Relaxed surfaces of Y5Si2B8 (P4/mbm)

Miller indices refer to the conventional cell with roughly a = 7.2 Å, c = 8.1 Å. A slab's termination, or an adsorbate's site, needn't be the most stable one. Unless it was free, the lattice is the bulk crystal's, which may come from another functional.

A (001) slab (16 B, 4 Si and 10 Y atoms), relaxed in RPBE with the first 12 atoms held:
30
Lattice="7.2811 0 0 0 7.2811 0 0 0 21.2052" pbc="T T F"
Y 0 0 6.248
Y 3.641 3.641 6.248
Si 4.458 0.818 6.561
Si 0.818 2.823 6.561
Si 6.463 4.458 6.561
Si 2.823 6.463 6.561
Y 2.322 1.318 8.659
Y 5.963 2.322 8.659
Y 1.318 4.959 8.659
Y 4.959 5.963 8.659
B 0 0 9.165
B 3.641 3.641 9.165
B 6.027 0.291 10.484
B 0.291 1.254 10.484
B 3.932 2.386 10.484
B 2.386 3.35 10.484
B 4.895 3.932 10.484
B 3.35 4.895 10.484
B 6.99 6.027 10.484
B 1.254 6.99 10.484
B 4.303 0.662 10.551
B 0.662 2.978 10.551
B 6.619 4.303 10.551
B 2.978 6.619 10.551
B 0 0 11.788
B 3.641 3.641 11.788
Y 2.273 1.367 12.257
Y 5.914 2.273 12.257
Y 1.367 5.008 12.257
Y 5.008 5.914 12.257

A (001) slab (16 B, 4 Si and 10 Y atoms), relaxed in RPBE with the first 18 atoms held:
30
Lattice="7.2811 0 0 0 7.2811 0 0 0 21.2052" pbc="T T F"
Y 2.275 1.366 6.457
Y 5.915 2.275 6.457
Y 1.366 5.006 6.457
Y 5.006 5.915 6.457
B 0 0 6.913
B 3.641 3.641 6.913
B 6.027 0.286 8.223
B 4.3 0.659 8.223
B 0.286 1.254 8.223
B 3.926 2.386 8.223
B 0.659 2.981 8.223
B 2.386 3.355 8.223
B 4.895 3.926 8.223
B 6.622 4.3 8.223
B 3.355 4.895 8.223
B 6.995 6.027 8.223
B 2.981 6.622 8.223
B 1.254 6.995 8.223
B 0 0 9.558
B 3.641 3.641 9.558
Y 2.303 1.338 10.042
Y 5.944 2.303 10.042
Y 1.338 4.978 10.042
Y 4.978 5.944 10.042
Si 4.455 0.815 12.14
Si 0.815 2.826 12.14
Si 6.466 4.455 12.14
Si 2.826 6.466 12.14
Y 0 0 12.454
Y 3.641 3.641 12.454

A (001) slab with O added as an adsorbate (16 B, 1 O, 4 Si and 10 Y atoms), relaxed in RPBE with the first 12 atoms held:
31
Lattice="7.2811 0 0 0 7.2811 0 0 0 21.2052" pbc="T T F"
Y 0 0 6.248
Y 3.641 3.641 6.248
Si 4.458 0.818 6.561
Si 0.818 2.823 6.561
Si 6.463 4.458 6.561
Si 2.823 6.463 6.561
Y 2.322 1.318 8.659
Y 5.963 2.322 8.659
Y 1.318 4.959 8.659
Y 4.959 5.963 8.659
B 0 0 9.165
B 3.641 3.641 9.165
B 4.303 0.663 10.407
B 6.031 0.289 10.465
B 0.292 1.259 10.512
B 3.93 2.391 10.465
B 2.382 3.35 10.487
B 4.9 3.933 10.512
B 3.357 4.891 10.487
B 6.991 6.023 10.487
B 2.984 6.625 10.522
B 1.25 6.997 10.487
B 0.651 2.979 10.558
B 6.62 4.291 10.558
B 3.63 3.667 11.785
B 0.027 7.27 11.785
Y 1.343 4.984 12.229
Y 2.462 1.297 12.331
Y 4.938 6.102 12.331
Y 5.754 2.113 12.369
O 4.318 0.677 13.384

A (001) slab with O added as an adsorbate (16 B, 1 O, 4 Si and 10 Y atoms), relaxed in RPBE with the first 12 atoms held:
31
Lattice="7.2811 0 0 0 7.2811 0 0 0 21.2052" pbc="T T F"
Y 0 0 6.248
Y 3.641 3.641 6.248
Si 4.458 0.818 6.561
Si 0.818 2.823 6.561
Si 6.463 4.458 6.561
Si 2.823 6.463 6.561
Y 2.322 1.318 8.659
Y 5.963 2.322 8.659
Y 1.318 4.959 8.659
Y 4.959 5.963 8.659
B 0 0 9.165
B 3.641 3.641 9.165
B 6.023 0.29 10.495
B 0.289 1.252 10.481
B 3.93 2.383 10.495
B 0.66 2.98 10.463
B 2.388 3.351 10.481
B 4.892 3.93 10.481
B 6.621 4.3 10.463
B 3.351 4.898 10.496
B 6.992 6.029 10.481
B 1.258 6.991 10.496
B 4.294 0.654 10.559
B 2.987 6.627 10.559
B 0 0 11.791
B 3.64 3.64 11.791
Y 2.251 1.39 12.254
Y 6.048 2.407 12.346
Y 1.232 4.872 12.346
Y 5.03 5.891 12.254
O 7.28 3.639 13.56
